Relaxed structures from a DFT study of Ti at the Σ9 (221)[1-10] symmetric tilt grain boundary in bcc Mo

They can include metastable forms and reference structures, such as a clean host or a free molecule. Learned potentials proposed many of the starting structures, and made any amorphous part.

A periodic cell (Mo143Ti), relaxed in r2SCAN with the first 21 atoms held:
144
Lattice="6.6838 6.6838 0 -6.6838 6.6838 0 0 0 25.7116" pbc="T T T"
Mo -2.228 5.874 0.525
Mo 2.228 5.874 0.525
Mo 0 12.558 0.525
Mo 0 4.36 0.55
Mo -2.228 11.044 0.55
Mo 2.228 11.044 0.55
Mo -2.228 2.847 0.97
Mo 2.228 2.847 0.97
Mo 0 9.531 0.97
Mo 0 1.44 1.784
Mo -2.228 8.124 1.784
Mo 2.228 8.124 1.784
Mo -2.228 5.255 23.908
Mo 2.228 5.255 23.908
Mo 0 11.939 23.908
Mo -4.456 6.87 24.622
Mo 0 6.87 24.622
Mo 4.456 6.87 24.622
Mo 0 1.664 24.924
Mo -2.228 8.348 24.924
Mo 2.228 8.348 24.924
Mo -4.455 6.612 2.282
Mo 0.001 6.611 2.281
Mo 4.456 6.612 2.281
Mo -2.228 5.048 2.84
Mo 2.228 5.048 2.839
Mo 0.001 11.732 2.839
Mo 0 3.6 3.253
Mo -2.227 10.284 3.252
Mo 2.229 10.283 3.255
Mo -4.455 8.803 3.807
Mo 0 8.803 3.805
Mo 4.457 8.803 3.806
Mo -0.002 0.65 4.371
Mo -2.227 7.334 4.371
Mo 2.227 7.333 4.371
Mo -4.455 5.832 4.878
Mo 0.001 5.831 4.878
Mo 4.457 5.831 4.878
Mo -2.228 4.34 5.394
Mo 2.228 4.339 5.393
Mo 0 11.024 5.394
Mo 0 2.856 5.923
Mo -2.226 9.54 5.922
Mo 2.229 9.542 5.916
Mo -4.456 8.058 6.446
Mo 0.003 8.059 6.449
Mo 4.453 8.059 6.449
Mo -2.226 6.565 6.978
Mo 2.229 6.565 6.98
Mo 0 13.248 6.978
Mo -4.454 5.08 7.503
Mo 0.001 5.083 7.5
Mo 4.458 5.083 7.5
Mo -2.23 3.588 8.022
Mo 2.229 3.59 8.021
Mo 0.004 10.271 8.023
Mo 0.001 2.117 8.543
Mo -2.227 8.801 8.543
Mo 2.229 8.793 8.56
Mo -4.455 7.298 9.082
Mo -0.001 7.298 9.081
Mo 4.46 7.298 9.081
Mo -2.227 5.823 9.595
Mo 2.229 5.819 9.593
Mo 0.001 12.507 9.595
Mo -0.006 4.342 10.154
Mo -2.22 11.026 10.154
Mo 2.229 11.031 10.165
Mo 2.229 2.867 10.65
Mo -2.228 2.862 10.657
Mo 0.002 9.546 10.658
Mo 2.231 8.109 11.042
Mo 0.005 1.436 11.056
Mo -2.228 8.119 11.056
Mo -4.455 6.508 11.763
Mo 0.007 6.504 11.763
Mo 4.452 6.504 11.763
Mo -2.225 5.036 12.073
Mo 2.229 5.042 12.076
Mo 0 11.721 12.073
Mo 0.001 0.797 13.386
Mo -2.216 2.334 13.418
Mo 2.228 2.312 13.404
Mo -2.228 7.48 13.385
Ti 2.229 7.482 13.371
Mo -0.012 9.017 13.418
Mo -0.029 3.823 13.795
Mo -2.201 10.507 13.794
Mo 2.227 10.496 13.79
Mo -2.241 5.237 14.649
Mo 2.228 5.242 14.641
Mo 0.01 11.921 14.648
Mo -4.456 6.75 15.138
Mo 0.004 6.744 15.119
Mo 4.452 6.744 15.119
Mo 0.005 1.631 15.697
Mo -2.235 8.315 15.697
Mo 2.227 8.308 15.692
Mo -2.228 3.076 16.099
Mo 2.227 3.088 16.09
Mo -0.001 9.76 16.099
Mo -4.457 4.559 16.662
Mo -0.007 4.56 16.659
Mo 4.462 4.56 16.659
Mo -2.227 6.03 17.223
Mo 2.226 6.03 17.217
Mo -0.005 12.714 17.223
Mo -4.457 7.527 17.734
Mo -0.003 7.531 17.731
Mo 4.457 7.531 17.731
Mo 0.001 2.343 18.24
Mo -2.232 9.027 18.24
Mo 2.226 9.018 18.226
Mo -2.23 3.823 18.773
Mo 2.227 3.826 18.77
Mo 0 10.507 18.773
Mo -4.457 5.303 19.295
Mo 0 5.308 19.295
Mo 4.453 5.308 19.295
Mo -0.002 0.115 19.834
Mo -2.228 6.799 19.834
Mo 2.227 6.8 19.83
Mo 0.001 8.284 20.348
Mo 4.454 8.284 20.348
Mo -4.456 8.282 20.353
Mo -0.002 3.094 20.871
Mo -2.229 9.777 20.871
Mo 2.227 9.778 20.876
Mo -2.229 4.57 21.387
Mo 2.227 4.569 21.387
Mo -0.001 11.254 21.387
Mo -4.457 6.07 21.937
Mo 0 6.069 21.937
Mo 4.454 6.069 21.937
Mo -0.002 0.863 22.446
Mo -2.228 7.546 22.446
Mo 2.227 7.546 22.445
Mo -2.228 2.342 23.017
Mo 2.227 2.343 23.012
Mo -0.001 9.026 23.017
Mo -0.001 3.829 23.494
Mo -2.23 10.512 23.493
Mo 2.227 10.512 23.493

A slab (Mo143Ti), relaxed in r2SCAN with the first 21 atoms held:
144
Lattice="6.6838 6.6838 0 -6.6838 6.6838 0 0 0 37.46" pbc="T T F"
Mo -2.228 5.254 17.166
Mo 2.228 5.254 17.166
Mo 0 11.938 17.166
Mo -4.456 6.879 17.912
Mo 0 6.879 17.912
Mo 4.456 6.879 17.912
Mo 0 1.674 18.195
Mo -2.228 8.359 18.195
Mo 2.228 8.358 18.195
Mo 0 4.345 19.529
Mo -2.228 5.859 19.489
Mo 2.228 5.86 19.489
Mo -2.228 11.029 19.529
Mo 2.228 11.029 19.529
Mo 0 12.543 19.489
Mo -2.228 2.831 19.951
Mo 2.228 2.831 19.951
Mo 0 9.515 19.951
Mo 0 1.417 20.765
Mo -2.228 8.102 20.765
Mo 2.228 8.101 20.765
Mo 0 0.929 6.494
Mo -2.228 7.613 6.494
Mo 2.228 7.613 6.494
Mo -2.228 2.351 6.952
Mo 2.228 2.351 6.952
Mo 0 9.034 6.952
Mo 0 3.865 7.424
Mo -2.228 10.549 7.424
Mo 2.228 10.549 7.424
Mo -2.228 5.331 7.859
Mo 2.228 5.331 7.859
Mo 0 12.015 7.859
Mo -4.456 6.792 8.298
Mo 0 6.792 8.299
Mo 4.456 6.792 8.298
Mo 0 1.589 8.868
Mo -2.228 8.272 8.868
Mo 2.228 8.272 8.868
Mo -2.228 3.066 9.406
Mo 2.228 3.066 9.406
Mo 0 9.75 9.406
Mo -4.456 4.557 9.911
Mo 0 4.557 9.911
Mo 4.456 4.557 9.911
Mo -2.228 6.05 10.45
Mo 2.228 6.05 10.45
Mo 0 12.734 10.45
Mo -4.456 7.539 10.977
Mo 0 7.54 10.977
Mo 4.456 7.539 10.977
Mo 0 2.345 11.538
Mo -2.228 9.029 11.538
Mo 2.228 9.029 11.538
Mo -2.228 3.833 12.051
Mo 2.228 3.834 12.051
Mo 0 10.517 12.051
Mo -4.456 5.326 12.559
Mo 0 5.326 12.559
Mo 4.456 5.326 12.559
Mo 0 0.123 13.098
Mo -2.228 6.807 13.098
Mo 2.228 6.807 13.098
Mo -4.456 8.284 13.627
Mo 0 8.284 13.627
Mo 4.456 8.284 13.627
Mo 0 3.094 14.129
Mo -2.228 9.778 14.129
Mo 2.228 9.778 14.129
Mo -2.228 4.568 14.644
Mo 2.228 4.568 14.644
Mo 0 11.252 14.644
Mo -4.456 6.059 15.197
Mo 0 6.059 15.197
Mo 4.456 6.059 15.197
Mo 0 0.858 15.712
Mo -2.228 7.542 15.712
Mo 2.228 7.542 15.712
Mo -2.228 2.339 16.264
Mo 2.228 2.339 16.264
Mo 0 9.022 16.264
Mo 0 3.828 16.748
Mo -2.228 10.512 16.748
Mo 2.228 10.511 16.748
Mo -4.454 6.591 21.263
Mo 0 6.592 21.266
Mo 4.454 6.591 21.264
Mo -2.231 5.025 21.814
Mo 2.231 5.025 21.814
Mo 0 11.709 21.814
Mo 0 3.577 22.226
Mo -2.226 10.258 22.229
Mo 2.226 10.258 22.229
Mo -4.457 8.778 22.798
Mo 0 8.776 22.795
Mo 4.457 8.777 22.798
Mo 0 0.63 23.342
Mo -2.227 7.313 23.348
Mo 2.228 7.313 23.348
Mo 0 5.806 23.845
Mo -4.46 5.81 23.854
Mo 4.46 5.81 23.854
Mo -2.229 4.324 24.357
Mo 2.229 4.324 24.357
Mo 0 11.01 24.366
Mo 0 2.839 24.907
Mo -2.228 9.531 24.897
Mo 2.228 9.531 24.897
Mo -4.459 8.038 25.411
Mo 0 8.046 25.417
Mo 4.459 8.038 25.411
Mo -2.225 6.549 25.931
Mo 2.225 6.548 25.931
Mo 0 13.226 25.959
Mo -4.452 5.056 26.484
Mo 0 5.058 26.477
Mo 4.452 5.056 26.484
Mo -2.229 3.566 27.015
Mo 2.229 3.566 27.015
Mo 0 10.249 27.01
Mo 0 2.086 27.548
Mo -2.243 8.762 27.543
Mo 2.243 8.762 27.543
Mo -4.453 7.268 28.061
Mo 0 7.273 28.063
Mo 4.453 7.268 28.061
Mo -2.223 5.79 28.588
Mo 2.223 5.79 28.588
Mo 0 12.486 28.587
Mo 0 4.308 29.154
Mo -2.206 11.002 29.176
Mo 2.206 11.002 29.176
Mo -2.223 2.866 29.603
Mo 2.223 2.866 29.602
Mo 0 9.514 29.567
Mo -2.253 8.075 30.044
Mo 2.252 8.075 30.044
Mo 0 1.337 30.059
Mo -4.415 6.593 30.508
Mo 0 6.55 30.503
Mo 4.414 6.594 30.508
Mo -2.23 5.125 30.96
Mo 2.23 5.126 30.96
Ti 0 11.773 31.05

A slab (Mo143Ti), relaxed in r2SCAN with the first 21 atoms held:
144
Lattice="6.6838 6.6838 0 -6.6838 6.6838 0 0 0 37.46" pbc="T T F"
Mo -2.228 5.254 17.166
Mo 2.228 5.254 17.166
Mo 0 11.938 17.166
Mo -4.456 6.879 17.912
Mo 0 6.879 17.912
Mo 4.456 6.879 17.912
Mo 0 1.674 18.195
Mo -2.228 8.359 18.195
Mo 2.228 8.358 18.195
Mo 0 4.345 19.529
Mo -2.228 5.859 19.489
Mo 2.228 5.86 19.489
Mo -2.228 11.029 19.529
Mo 2.228 11.029 19.529
Mo 0 12.543 19.489
Mo -2.228 2.831 19.951
Mo 2.228 2.831 19.951
Mo 0 9.515 19.951
Mo 0 1.417 20.765
Mo -2.228 8.102 20.765
Mo 2.228 8.101 20.765
Mo 0.021 0.918 6.502
Mo -2.249 7.601 6.502
Mo 2.228 7.661 6.51
Mo -2.198 2.334 6.944
Mo -0.03 9.017 6.944
Mo 2.228 2.341 6.956
Ti 2.228 10.555 7.308
Mo 0 3.865 7.418
Mo -2.228 10.548 7.418
Mo -2.191 5.348 7.88
Mo 2.228 5.317 7.863
Mo -0.037 12.032 7.88
Mo -4.456 6.775 8.327
Mo -0.003 6.792 8.299
Mo 4.459 6.792 8.299
Mo 0.007 1.594 8.879
Mo -2.235 8.278 8.879
Mo 2.228 8.281 8.877
Mo -2.247 3.075 9.39
Mo 2.228 3.075 9.408
Mo 0.019 9.759 9.39
Mo -4.456 4.563 9.92
Mo 0.007 4.556 9.919
Mo 4.449 4.556 9.919
Mo 2.228 6.058 10.442
Mo -2.222 6.051 10.456
Mo -0.006 12.735 10.456
Mo -4.456 7.547 10.987
Mo -0.004 7.545 10.98
Mo 4.46 7.545 10.98
Mo -0.003 2.349 11.535
Mo -2.225 9.033 11.535
Mo 2.228 9.03 11.54
Mo -2.225 3.835 12.052
Mo 2.228 3.833 12.058
Mo -0.003 10.519 12.051
Mo -4.456 5.325 12.544
Mo 0.005 5.33 12.558
Mo 4.451 5.33 12.558
Mo 0.002 0.123 13.101
Mo -2.23 6.807 13.101
Mo 2.228 6.811 13.096
Mo -4.456 8.283 13.625
Mo 0 8.286 13.627
Mo 4.456 8.286 13.627
Mo -0.002 3.095 14.133
Mo -2.226 9.779 14.133
Mo 2.228 9.781 14.127
Mo -2.23 4.571 14.639
Mo 2.228 4.569 14.646
Mo 0.002 11.255 14.639
Mo -4.456 6.064 15.204
Mo 0.001 6.061 15.198
Mo 4.455 6.061 15.198
Mo 0 0.86 15.712
Mo -2.228 7.544 15.712
Mo 2.228 7.543 15.711
Mo -2.229 2.34 16.269
Mo 2.228 2.341 16.27
Mo 0.001 9.023 16.269
Mo -0.002 3.828 16.748
Mo -2.226 10.513 16.748
Mo 2.228 10.512 16.748
Mo -4.456 6.59 21.269
Mo 0 6.59 21.269
Mo 4.456 6.59 21.269
Mo -2.228 5.024 21.813
Mo 2.228 5.024 21.813
Mo 0 11.708 21.813
Mo 0 3.573 22.23
Mo -2.228 10.257 22.23
Mo 2.228 10.257 22.231
Mo -4.456 8.777 22.796
Mo 0 8.777 22.796
Mo 4.456 8.777 22.796
Mo 0 0.628 23.349
Mo -2.228 7.312 23.349
Mo 2.228 7.312 23.349
Mo -4.456 5.809 23.847
Mo 0 5.809 23.847
Mo 4.455 5.809 23.847
Mo -2.228 4.324 24.363
Mo 2.228 4.324 24.363
Mo -0.001 11.008 24.363
Mo 0 2.847 24.899
Mo -2.229 9.53 24.899
Mo 2.228 9.53 24.899
Mo -4.456 8.04 25.413
Mo -0.001 8.04 25.414
Mo 4.455 8.04 25.413
Mo -2.229 6.547 25.931
Mo 2.227 6.548 25.931
Mo 0 13.231 25.931
Mo -4.457 5.059 26.486
Mo -0.001 5.059 26.486
Mo 4.455 5.059 26.486
Mo -2.229 3.568 27.018
Mo 2.227 3.568 27.018
Mo -0.001 10.252 27.018
Mo -0.001 2.079 27.55
Mo -2.229 8.763 27.55
Mo 2.227 8.763 27.55
Mo -4.457 7.268 28.061
Mo -0.001 7.268 28.061
Mo 4.455 7.268 28.061
Mo -2.229 5.792 28.596
Mo 2.227 5.792 28.596
Mo -0.001 12.476 28.596
Mo -0.001 4.311 29.167
Mo -2.229 10.995 29.167
Mo 2.227 10.995 29.167
Mo -2.229 2.853 29.606
Mo 2.227 2.853 29.606
Mo -0.001 9.537 29.606
Mo -0.001 1.386 30.042
Mo -2.229 8.07 30.042
Mo 2.227 8.07 30.042
Mo -4.457 6.559 30.512
Mo -0.001 6.559 30.512
Mo 4.455 6.559 30.512
Mo -2.229 5.132 30.969
Mo 2.227 5.132 30.969
Mo -0.001 11.815 30.969

A slab (Mo143Ti), relaxed in r2SCAN with the first 21 atoms held:
144
Lattice="6.6838 6.6838 0 -6.6838 6.6838 0 0 0 37.46" pbc="T T F"
Mo -2.228 5.254 17.166
Mo 2.228 5.254 17.166
Mo 0 11.938 17.166
Mo -4.456 6.879 17.912
Mo 0 6.879 17.912
Mo 4.456 6.879 17.912
Mo 0 1.674 18.195
Mo -2.228 8.359 18.195
Mo 2.228 8.358 18.195
Mo 0 4.345 19.529
Mo -2.228 5.859 19.489
Mo 2.228 5.86 19.489
Mo -2.228 11.029 19.529
Mo 2.228 11.029 19.529
Mo 0 12.543 19.489
Mo -2.228 2.831 19.951
Mo 2.228 2.831 19.951
Mo 0 9.515 19.951
Mo 0 1.417 20.765
Mo -2.228 8.102 20.765
Mo 2.228 8.101 20.765
Mo 0 0.929 6.494
Mo -2.228 7.613 6.494
Mo 2.228 7.613 6.494
Mo -2.228 2.35 6.952
Mo 2.228 2.35 6.952
Mo 0 9.034 6.952
Mo 0 3.865 7.424
Mo -2.228 10.549 7.424
Mo 2.228 10.549 7.424
Mo -2.228 5.331 7.859
Mo 2.228 5.331 7.859
Mo 0 12.015 7.859
Mo -4.456 6.792 8.299
Mo 0 6.792 8.299
Mo 4.456 6.792 8.299
Mo 0 1.588 8.869
Mo -2.228 8.272 8.869
Mo 2.228 8.272 8.869
Mo -2.228 3.066 9.407
Mo 2.228 3.066 9.407
Mo 0 9.75 9.407
Mo -4.456 4.557 9.911
Mo 0 4.557 9.911
Mo 4.456 4.557 9.911
Mo -2.228 6.05 10.45
Mo 2.228 6.05 10.45
Mo 0 12.734 10.45
Mo -4.456 7.539 10.978
Mo 0 7.539 10.978
Mo 4.456 7.539 10.978
Mo 0 2.344 11.538
Mo -2.228 9.028 11.538
Mo 2.228 9.028 11.538
Mo -2.228 3.833 12.051
Mo 2.228 3.833 12.051
Mo 0 10.517 12.051
Mo -4.456 5.326 12.56
Mo 0 5.326 12.56
Mo 4.456 5.326 12.56
Mo 0 0.123 13.099
Mo -2.228 6.807 13.099
Mo 2.228 6.807 13.099
Mo -4.456 8.284 13.627
Mo 0 8.284 13.627
Mo 4.456 8.284 13.627
Mo 0 3.094 14.13
Mo -2.228 9.778 14.13
Mo 2.228 9.778 14.13
Mo -2.228 4.568 14.645
Mo 2.228 4.568 14.645
Mo 0 11.252 14.645
Mo -4.456 6.059 15.197
Mo 0 6.059 15.197
Mo 4.456 6.059 15.197
Mo 0 0.857 15.712
Mo -2.228 7.541 15.712
Mo 2.228 7.541 15.713
Mo -2.228 2.338 16.265
Mo 2.228 2.338 16.265
Mo 0 9.022 16.265
Mo 0 3.828 16.749
Mo -2.228 10.512 16.749
Mo 2.228 10.511 16.749
Mo -4.456 6.589 21.271
Mo -0.001 6.591 21.271
Mo 4.457 6.591 21.271
Mo -2.229 5.024 21.81
Mo 2.228 5.025 21.809
Mo 0.002 11.707 21.81
Mo 0 3.574 22.232
Mo -2.227 10.258 22.232
Mo 2.228 10.257 22.233
Mo -4.456 8.778 22.79
Mo 0.001 8.777 22.795
Mo 4.456 8.777 22.795
Mo 0.001 0.629 23.355
Mo -2.229 7.313 23.355
Mo 2.228 7.312 23.351
Mo -4.455 5.81 23.85
Mo 0 5.807 23.844
Mo 4.457 5.807 23.844
Mo -2.228 4.324 24.364
Mo 2.228 4.322 24.363
Mo 0.001 11.008 24.364
Mo 0.002 2.843 24.898
Mo -2.229 9.527 24.898
Mo 2.228 9.532 24.902
Mo -4.455 8.036 25.429
Mo 0.004 8.043 25.416
Mo 4.453 8.043 25.416
Mo -2.224 6.545 25.932
Mo 2.229 6.548 25.928
Mo -0.003 13.229 25.932
Mo -4.455 5.06 26.485
Mo -0.002 5.06 26.486
Mo 4.459 5.06 26.486
Mo -2.224 3.568 27.012
Mo 2.229 3.573 27.003
Mo -0.003 10.252 27.012
Mo -0.001 2.078 27.55
Mo -2.226 8.761 27.55
Mo 2.229 8.773 27.557
Mo -4.455 7.277 28.042
Mo -0.001 7.267 28.058
Mo 4.458 7.267 28.058
Mo -2.248 5.793 28.615
Mo 2.229 5.8 28.592
Mo 0.021 12.477 28.615
Mo 0.015 4.311 29.151
Mo -2.242 10.995 29.151
Mo 2.229 11.001 29.165
Mo -2.222 2.847 29.596
Mo 2.229 2.843 29.591
Mo -0.004 9.531 29.596
Mo -0.001 1.389 30.04
Mo -2.225 8.073 30.04
Mo 2.229 8.064 30.051
Mo 0.001 6.553 30.514
Mo 4.456 6.553 30.514
Ti -4.455 6.597 30.591
Mo -2.131 5.072 30.955
Mo 2.229 5.137 30.965
Mo -0.096 11.756 30.956

A slab (Mo143Ti), relaxed in r2SCAN with the first 21 atoms held:
144
Lattice="6.6838 6.6838 0 -6.6838 6.6838 0 0 0 37.46" pbc="T T F"
Mo -2.228 5.254 17.166
Mo 2.228 5.254 17.166
Mo 0 11.938 17.166
Mo -4.456 6.879 17.912
Mo 0 6.879 17.912
Mo 4.456 6.879 17.912
Mo 0 1.674 18.195
Mo -2.228 8.359 18.195
Mo 2.228 8.358 18.195
Mo 0 4.345 19.529
Mo -2.228 5.859 19.489
Mo 2.228 5.86 19.489
Mo -2.228 11.029 19.529
Mo 2.228 11.029 19.529
Mo 0 12.543 19.489
Mo -2.228 2.831 19.951
Mo 2.228 2.831 19.951
Mo 0 9.515 19.951
Mo 0 1.417 20.765
Mo -2.228 8.102 20.765
Mo 2.228 8.101 20.765
Mo 0 0.929 6.492
Mo -2.228 7.613 6.493
Mo 2.228 7.613 6.492
Mo -2.228 2.35 6.95
Mo 2.228 2.35 6.951
Mo 0 9.034 6.951
Mo 0 3.864 7.423
Mo -2.228 10.548 7.423
Mo 2.228 10.548 7.423
Mo -2.228 5.331 7.858
Mo 2.228 5.331 7.858
Mo 0 12.014 7.858
Mo -4.456 6.792 8.298
Mo 0 6.792 8.298
Mo 4.456 6.792 8.298
Mo 0 1.588 8.867
Mo -2.228 8.272 8.867
Mo 2.228 8.272 8.867
Mo -2.228 3.066 9.406
Mo 2.228 3.066 9.406
Mo 0 9.749 9.406
Mo -4.456 4.556 9.91
Mo 0 4.556 9.91
Mo 4.456 4.556 9.91
Mo -2.228 6.049 10.449
Mo 2.228 6.05 10.449
Mo 0 12.733 10.449
Mo -4.456 7.539 10.977
Mo 0 7.539 10.977
Mo 4.456 7.539 10.977
Mo 0 2.344 11.537
Mo -2.228 9.028 11.537
Mo 2.228 9.028 11.537
Mo -2.228 3.833 12.05
Mo 2.228 3.833 12.05
Mo 0 10.517 12.05
Mo -4.456 5.326 12.559
Mo 0 5.326 12.559
Mo 4.456 5.326 12.559
Mo 0 0.123 13.098
Mo -2.228 6.807 13.098
Mo 2.228 6.807 13.098
Mo -4.456 8.284 13.627
Mo 0 8.284 13.627
Mo 4.456 8.284 13.627
Mo 0 3.094 14.129
Mo -2.228 9.778 14.129
Mo 2.228 9.778 14.129
Mo -2.228 4.568 14.644
Mo 2.228 4.568 14.644
Mo 0 11.252 14.644
Mo -4.456 6.059 15.196
Mo 0 6.059 15.197
Mo 4.456 6.059 15.196
Mo 0 0.858 15.712
Mo -2.228 7.542 15.712
Mo 2.228 7.542 15.712
Mo -2.228 2.339 16.264
Mo 2.228 2.339 16.264
Mo 0 9.023 16.264
Mo 0 3.827 16.748
Mo -2.228 10.512 16.747
Mo 2.228 10.511 16.747
Mo -4.455 6.59 21.265
Mo 0 6.591 21.269
Mo 4.455 6.59 21.265
Mo -2.229 5.024 21.812
Mo 2.228 5.024 21.812
Mo 0 11.709 21.814
Mo -0.001 3.574 22.232
Mo -2.227 10.257 22.23
Mo 2.226 10.257 22.23
Mo -4.458 8.778 22.799
Mo -0.001 8.777 22.802
Mo 4.457 8.778 22.799
Mo -0.001 0.626 23.346
Mo -2.231 7.312 23.349
Mo 2.229 7.312 23.349
Mo -4.457 5.807 23.848
Mo -0.001 5.809 23.846
Mo 4.455 5.808 23.848
Mo -2.236 4.323 24.357
Mo 2.234 4.324 24.357
Mo -0.001 11.008 24.362
Mo -0.001 2.857 24.909
Mo -2.228 9.53 24.9
Mo 2.226 9.53 24.9
Mo -4.461 8.043 25.412
Mo -0.001 8.044 25.409
Mo 4.459 8.043 25.412
Mo -2.224 6.545 25.938
Mo 2.221 6.545 25.938
Mo -0.001 13.236 25.931
Mo -0.002 5.047 26.464
Mo -4.46 5.063 26.483
Mo 4.457 5.063 26.483
Mo -2.237 3.561 27.02
Mo 2.234 3.561 27.02
Mo -0.001 10.25 27.022
Mo -2.242 8.774 27.542
Mo 2.239 8.774 27.542
Mo -0.002 2.076 27.555
Mo -4.459 7.269 28.064
Ti -0.002 7.273 28.053
Mo 4.455 7.269 28.064
Mo -2.232 5.79 28.593
Mo 2.228 5.79 28.593
Mo -0.002 12.479 28.597
Mo -0.002 4.329 29.143
Mo -2.24 11.005 29.166
Mo 2.237 11.005 29.166
Mo -2.223 2.857 29.613
Mo 2.22 2.857 29.613
Mo -0.002 9.541 29.604
Mo -2.21 8.06 30.022
Mo 2.206 8.06 30.022
Mo -0.002 1.393 30.05
Mo -0.001 6.546 30.537
Mo -4.461 6.56 30.514
Mo 4.457 6.56 30.513
Mo -2.186 5.132 30.973
Mo 2.181 5.132 30.973
Mo -0.002 11.821 30.964

A slab (Mo143Ti), relaxed in r2SCAN with the first 21 atoms held:
144
Lattice="6.6838 6.6838 0 -6.6838 6.6838 0 0 0 37.46" pbc="T T F"
Mo -2.228 5.254 17.166
Mo 2.228 5.254 17.166
Mo 0 11.938 17.166
Mo -4.456 6.879 17.912
Mo 0 6.879 17.912
Mo 4.456 6.879 17.912
Mo 0 1.674 18.195
Mo -2.228 8.359 18.195
Mo 2.228 8.358 18.195
Mo 0 4.345 19.529
Mo -2.228 5.859 19.489
Mo 2.228 5.86 19.489
Mo -2.228 11.029 19.529
Mo 2.228 11.029 19.529
Mo 0 12.543 19.489
Mo -2.228 2.831 19.951
Mo 2.228 2.831 19.951
Mo 0 9.515 19.951
Mo 0 1.417 20.765
Mo -2.228 8.102 20.765
Mo 2.228 8.101 20.765
Mo 0 0.929 6.495
Mo -2.228 7.613 6.495
Mo 2.228 7.613 6.495
Mo -2.228 2.35 6.953
Mo 2.228 2.35 6.953
Mo 0 9.034 6.953
Mo 0 3.865 7.425
Mo -2.228 10.549 7.425
Mo 2.228 10.549 7.425
Mo -2.228 5.331 7.859
Mo 2.228 5.331 7.859
Mo 0 12.014 7.859
Mo -4.456 6.792 8.3
Mo 0 6.792 8.3
Mo 4.456 6.792 8.3
Mo 0 1.588 8.869
Mo -2.228 8.272 8.869
Mo 2.228 8.272 8.869
Mo -2.228 3.066 9.407
Mo 2.228 3.066 9.407
Mo 0 9.75 9.407
Mo -4.456 4.557 9.911
Mo 0 4.557 9.911
Mo 4.456 4.557 9.911
Mo -2.228 6.05 10.451
Mo 2.228 6.05 10.451
Mo 0 12.733 10.451
Mo -4.456 7.539 10.978
Mo 0 7.539 10.978
Mo 4.456 7.539 10.978
Mo 0 2.344 11.539
Mo -2.228 9.028 11.539
Mo 2.228 9.028 11.538
Mo -2.228 3.833 12.051
Mo 2.228 3.833 12.051
Mo 0 10.517 12.051
Mo -4.456 5.326 12.56
Mo 0 5.326 12.56
Mo 4.456 5.326 12.56
Mo 0 0.123 13.099
Mo -2.228 6.807 13.099
Mo 2.228 6.807 13.099
Mo -4.456 8.284 13.627
Mo 0 8.284 13.627
Mo 4.456 8.284 13.627
Mo 0 3.094 14.129
Mo -2.228 9.778 14.129
Mo 2.228 9.778 14.129
Mo -2.228 4.568 14.645
Mo 2.228 4.568 14.645
Mo 0 11.252 14.645
Mo -4.456 6.059 15.197
Mo 0 6.059 15.197
Mo 4.456 6.059 15.197
Mo 0 0.858 15.712
Mo -2.228 7.542 15.712
Mo 2.228 7.541 15.712
Mo -2.228 2.338 16.265
Mo 2.228 2.338 16.265
Mo 0 9.022 16.265
Mo 0 3.828 16.748
Mo -2.228 10.512 16.748
Mo 2.228 10.511 16.748
Mo -4.456 6.592 21.261
Mo 0 6.59 21.269
Mo 4.456 6.59 21.269
Mo -2.23 5.027 21.815
Mo 2.228 5.023 21.812
Mo 0.002 11.711 21.815
Mo -0.001 3.573 22.229
Mo -2.227 10.257 22.229
Mo 2.228 10.258 22.231
Mo -4.456 8.774 22.798
Mo -0.001 8.777 22.796
Mo 4.457 8.777 22.796
Mo 0.001 0.627 23.35
Mo -2.229 7.311 23.35
Mo 2.228 7.313 23.351
Mo 0.002 5.809 23.848
Mo 4.454 5.809 23.848
Mo -4.456 5.806 23.86
Mo -2.225 4.322 24.359
Mo 2.228 4.326 24.358
Mo -0.003 11.006 24.359
Mo 0.001 2.847 24.899
Mo -2.229 9.531 24.899
Mo 2.228 9.53 24.898
Mo -4.456 8.045 25.41
Mo -0.001 8.043 25.415
Mo 4.457 8.043 25.415
Mo -2.227 6.549 25.929
Mo 2.228 6.553 25.94
Mo -0.001 13.233 25.929
Mo -4.456 5.06 26.472
Mo -0.001 5.06 26.483
Mo 4.457 5.06 26.483
Mo -2.236 3.566 27.02
Mo 2.228 3.57 27.017
Mo 0.008 10.25 27.02
Mo 0.007 2.082 27.544
Mo -2.235 8.766 27.544
Mo 2.228 8.762 27.546
Mo -4.456 7.259 28.061
Mo -0.011 7.264 28.068
Mo 4.466 7.263 28.068
Mo -2.236 5.794 28.592
Mo 2.228 5.795 28.598
Mo 0.008 12.478 28.592
Mo -0.005 4.319 29.162
Mo -2.223 11.003 29.162
Ti 2.228 10.98 29.205
Mo -2.193 2.829 29.61
Mo 2.228 2.874 29.604
Mo -0.035 9.513 29.61
Mo 0.013 1.392 30.043
Mo -2.241 8.076 30.043
Mo 2.228 8.071 30.038
Mo -4.456 6.63 30.53
Mo 0.007 6.55 30.518
Mo 4.449 6.55 30.518
Mo -2.261 5.136 30.944
Mo 0.033 11.82 30.944
Mo 2.228 5.125 30.972
